Relaxed structures from a DFT study of the perfect 60° dislocation in SiC (F-43m)

They can include metastable forms and reference structures, such as a clean host or a free molecule. Learned potentials proposed many of the starting structures, and made any amorphous part.

A clean dipole's atoms and cell (144 C and 144 Si atoms), relaxed in r2SCAN:
288
Lattice="14.6081 -15.1879 -0.7567 17.4322 15.1879 0.4362 0 0 6.1609" pbc="T T T"
C 19.051 -0.302 -0.165
C 17.674 -2.848 -0.002
Si 14.068 -2.229 -0.022
Si 19.436 -2.183 -0.007
C 15.916 -12.972 0.091
Si 12.438 -12.341 0.139
Si 17.748 -12.338 0.098
C 17.862 -10.439 0.132
C 19.714 -7.903 0.147
Si 16.106 -7.276 0.133
C 16.053 -5.384 0.096
C 21.515 -5.302 0.137
Si 12.501 -4.789 0.145
Si 17.822 -4.739 0.08
C 12.367 -2.903 0.056
C 23.324 -2.594 0.123
C 12.543 -10.457 0.192
Si 14.313 -9.809 0.154
Si 19.682 -9.825 0.156
C 14.336 -7.92 0.163
Si 21.522 -7.25 0.18
C 10.787 -5.484 0.243
Si 23.334 -4.596 0.178
Si 8.954 -2.471 0.234
C 9.073 -7.942 0.343
Si 10.827 -7.336 0.25
Si 25.41 -2.094 0.327
Si 7.295 -4.928 0.446
C 26.001 -0.263 0.442
C 5.528 -5.458 0.523
C 7.285 -3.117 0.517
C 31.225 -0.331 0.459
Si 27.812 0.337 0.478
Si 4.034 -2.244 0.648
C 28.096 2.218 0.616
Si 26.509 5.405 0.736
C 4.477 -0.362 0.783
Si 6.362 0.203 0.85
Si 1.013 0.328 0.783
Si 24.731 3.051 0.783
C 24.742 4.876 0.817
C 6.788 2.092 0.901
Si 22.959 7.89 0.917
Si 23.162 0.75 1.006
C 22.99 2.568 1.048
Si 8.733 2.679 1.043
C 8.712 4.644 1.014
Si 21.218 5.465 1.017
C 10.525 7.284 1.019
C 21.192 7.314 1.006
Si 19.6 2.888 1.147
C 14.181 4.734 1.119
C 19.495 4.771 1.082
Si 10.525 5.338 1.058
Si 15.955 5.374 1.114
C 15.927 7.267 1.089
Si 12.341 7.911 1.063
Si 17.702 7.908 1.072
C 12.392 9.824 1.062
C 17.75 9.797 1.087
Si 14.223 10.435 1.098
Si 19.526 10.443 1.059
C 14.39 12.33 1.14
C 19.674 12.33 1.113
C 12.523 2.183 1.173
C 17.883 2.222 1.203
Si 14.295 2.837 1.183
Si 16.244 12.975 1.151
C 11.078 -0.404 1.296
Si 12.8 0.288 1.295
Si 18.138 0.335 1.345
C 16.416 -0.326 1.363
C 21.676 -0.223 1.377
C 14.99 -2.866 1.541
Si 16.725 -2.212 1.509
Si 15.066 -12.332 1.643
C 18.763 -5.359 1.636
Si 15.14 -4.755 1.629
C 20.44 -2.79 1.578
Si 11.462 -2.282 1.579
Si 22.243 -2.049 1.59
C 13.271 -12.983 1.66
C 15.184 -10.44 1.684
Si 11.689 -9.817 1.75
Si 16.977 -9.801 1.674
C 17.007 -7.903 1.674
C 22.428 -7.916 1.741
Si 13.45 -7.294 1.711
Si 18.8 -7.265 1.677
C 13.397 -5.41 1.683
C 24.255 -5.276 1.746
Si 20.554 -4.69 1.653
C 11.703 -7.951 1.773
Si 9.906 -4.897 1.8
Si 26.109 -4.705 1.837
C 9.831 -3.056 1.756
Si 8.186 -7.349 1.912
C 26.246 -2.805 1.875
Si 28.166 -2.196 1.928
C 8.168 -5.518 1.952
C 28.607 -0.326 2
Si 30.421 0.32 2.011
Si 25.254 0.537 1.992
Si 4.693 -4.811 2.09
Si 6.529 -2.433 2.101
C 4.774 -2.943 2.161
Si 27.296 2.902 2.185
C 27.362 4.764 2.249
C 1.825 -0.325 2.314
Si 3.672 0.312 2.33
C 25.545 2.365 2.266
C 7.086 -0.616 2.377
C 4.007 2.198 2.39
Si 5.891 2.78 2.435
Si 23.852 5.454 2.398
C 23.842 7.291 2.429
C 5.97 4.701 2.462
Si 7.8 5.318 2.528
Si 9.618 7.95 2.538
C 9.743 2.097 2.635
Si 22.148 3.038 2.61
C 11.462 4.712 2.621
C 22.092 4.882 2.55
Si 13.261 5.361 2.645
Si 18.606 5.394 2.624
C 13.241 7.268 2.614
C 18.575 7.277 2.604
Si 15.04 7.899 2.628
Si 20.327 7.932 2.558
C 15.095 9.796 2.637
C 20.358 9.799 2.582
Si 16.897 10.434 2.636
C 8.521 -0.735 2.744
C 15.229 2.207 2.746
C 20.49 2.272 2.695
Si 11.554 2.8 2.679
Si 16.974 2.855 2.727
C 16.856 4.745 2.66
C 17.064 12.325 2.681
Si 18.878 12.982 2.669
Si 10.08 0.21 2.774
C 13.75 -0.343 2.876
C 19.076 -0.297 2.92
Si 15.48 0.315 2.867
Si 20.779 0.397 2.873
C 12.366 -2.904 3.137
C 17.677 -2.845 3.078
Si 14.067 -2.229 3.059
Si 19.439 -2.178 3.074
C 15.917 -12.972 3.172
Si 12.437 -12.341 3.218
Si 17.748 -12.338 3.178
C 17.862 -10.439 3.212
Si 14.313 -9.809 3.234
Si 19.682 -9.825 3.237
C 14.336 -7.92 3.244
C 19.714 -7.903 3.228
Si 16.106 -7.275 3.213
C 16.054 -5.383 3.177
C 21.514 -5.303 3.217
Si 12.501 -4.79 3.225
Si 17.823 -4.738 3.16
C 23.328 -2.603 3.2
C 12.543 -10.457 3.271
Si 10.825 -7.339 3.33
Si 21.521 -7.25 3.26
C 10.786 -5.486 3.324
Si 23.334 -4.598 3.256
Si 8.954 -2.47 3.315
C 9.069 -7.948 3.424
Si 25.403 -2.097 3.402
Si 7.295 -4.928 3.527
C 25.998 -0.271 3.49
C 31.225 -0.331 3.542
Si 27.815 0.336 3.541
C 5.528 -5.456 3.603
C 7.285 -3.116 3.597
Si 4.034 -2.244 3.729
C 28.094 2.218 3.693
Si 26.503 5.397 3.817
C 4.477 -0.362 3.864
Si 6.362 0.203 3.93
Si 1.013 0.328 3.865
Si 24.725 3.019 3.86
C 24.736 4.854 3.899
C 6.788 2.092 3.982
Si 22.958 7.893 3.996
C 23.004 2.467 4.135
Si 8.733 2.679 4.124
C 8.712 4.644 4.095
Si 10.525 5.338 4.138
Si 21.212 5.476 4.089
C 10.524 7.284 4.1
C 21.189 7.322 4.082
Si 12.341 7.911 4.144
C 12.391 9.824 4.143
Si 19.526 10.442 4.14
Si 19.596 2.891 4.226
C 14.181 4.734 4.199
C 19.492 4.774 4.161
Si 15.956 5.373 4.195
C 15.928 7.267 4.169
Si 17.703 7.907 4.152
C 17.751 9.797 4.167
Si 14.223 10.435 4.179
C 14.391 12.329 4.221
C 19.675 12.329 4.194
Si 16.244 12.975 4.232
C 12.523 2.183 4.253
C 17.88 2.223 4.282
Si 14.296 2.837 4.263
C 11.078 -0.404 4.377
C 16.414 -0.325 4.44
C 21.681 -0.261 4.439
Si 12.801 0.288 4.376
Si 18.136 0.335 4.419
C 14.99 -2.866 4.621
Si 16.725 -2.212 4.589
C 13.269 -12.983 4.741
Si 15.065 -12.332 4.723
C 18.76 -5.363 4.717
Si 15.14 -4.755 4.709
Si 20.551 -4.695 4.733
C 20.435 -2.8 4.658
Si 11.462 -2.282 4.659
Si 22.24 -2.072 4.661
Si 23.165 0.724 4.747
C 15.183 -10.44 4.764
Si 11.69 -9.818 4.83
Si 16.977 -9.802 4.755
C 17.007 -7.905 4.755
C 22.428 -7.915 4.821
Si 13.45 -7.294 4.791
Si 18.799 -7.267 4.757
C 13.397 -5.41 4.763
C 24.255 -5.273 4.828
C 9.832 -3.056 4.837
C 11.703 -7.951 4.854
Si 9.907 -4.897 4.881
Si 26.108 -4.702 4.918
Si 8.187 -7.348 4.992
C 8.168 -5.517 5.032
C 26.245 -2.799 4.955
Si 28.165 -2.194 5.008
C 28.59 -0.322 5.08
Si 30.415 0.321 5.091
Si 25.349 0.505 5.057
Si 4.693 -4.811 5.171
C 4.774 -2.943 5.242
Si 6.529 -2.433 5.182
C 25.551 2.357 5.349
Si 27.301 2.902 5.267
C 27.363 4.764 5.329
C 1.827 -0.325 5.395
Si 3.672 0.312 5.41
C 7.086 -0.616 5.458
C 4.007 2.198 5.47
Si 5.891 2.78 5.516
C 5.97 4.701 5.542
Si 23.853 5.459 5.473
C 23.842 7.294 5.507
C 22.086 4.904 5.613
Si 7.8 5.318 5.608
Si 20.328 7.93 5.64
Si 9.618 7.951 5.619
C 9.742 2.097 5.715
Si 22.135 3.076 5.67
C 11.462 4.712 5.701
C 16.856 4.745 5.741
Si 13.261 5.361 5.725
Si 18.607 5.394 5.705
C 13.242 7.268 5.695
C 18.575 7.277 5.686
Si 15.04 7.899 5.708
C 15.095 9.795 5.717
C 20.358 9.797 5.664
Si 16.897 10.433 5.717
Si 18.878 12.982 5.75
C 8.52 -0.735 5.824
C 15.229 2.207 5.827
C 20.488 2.269 5.77
Si 11.554 2.8 5.759
Si 16.975 2.855 5.808
C 17.065 12.325 5.762
Si 10.079 0.21 5.854
Si 15.482 0.316 5.947
Si 20.744 0.379 5.947
C 13.752 -0.342 5.957
